Relaxed structures: Fm-3m Ca(110) on Fd-3m Ge(110)

1 cell of Ca(110) on 1 of Ge(110), with [1-10] along [1-10]; the film is strained by +1.8% and +1.8% in the plane and −0.5% along its normal. The learned potential PET-MAD placed the film on the substrate, for up to three pairs of terminations. DFT then relaxed up to 6 Å on each side of the interface, with the rest of the substrate held and the rest of the film rigid, and the same atoms of each slab alone.

The interface (Ca6Ge22H2), relaxed in r2SCAN+rVV10:
30
Lattice="4.0008 0 0 0 5.658 0 0 0 46.08" pbc="T T F"
H 0.011 1.942 7.099
H 2.002 5.136 7.095
Ge 0.004 2.852 8.34
Ge 2.004 4.229 8.34
Ge 2.004 0.001 10.312
Ge 0.004 1.418 10.312
Ge 0.002 2.829 12.314
Ge 2.003 4.246 12.314
Ge 2 0 14.315
Ge 0 1.415 14.315
Ge 0 2.829 16.315
Ge 2 4.244 16.315
Ge 2 0 18.316
Ge 0 1.415 18.316
Ge 0 2.829 20.316
Ge 2 4.244 20.316
Ge 2 0 22.316
Ge 0 1.415 22.316
Ge 3.997 2.824 24.328
Ge 1.997 4.239 24.302
Ge 1.994 5.647 26.3
Ge 3.995 1.425 26.352
Ge 1.991 4.204 28.283
Ge 3.989 2.738 28.474
Ca 3.991 0.104 29.676
Ca 1.945 2.99 31.158
Ca 3.79 0.162 33.366
Ca 1.734 2.987 35.244
Ca 3.728 0.151 37.175
Ca 1.721 2.981 39.028

The strained slab of Fm-3m Ca(110) alone (Ca6), relaxed in r2SCAN+rVV10:
6
Lattice="4.0008 0 0 0 5.658 0 0 0 23.04" pbc="T T F"
Ca 3.667 0.151 6.771
Ca 1.679 2.981 8.607
Ca 3.697 0.157 10.527
Ca 1.7 2.986 12.485
Ca 3.694 0.151 14.416
Ca 1.687 2.981 16.269
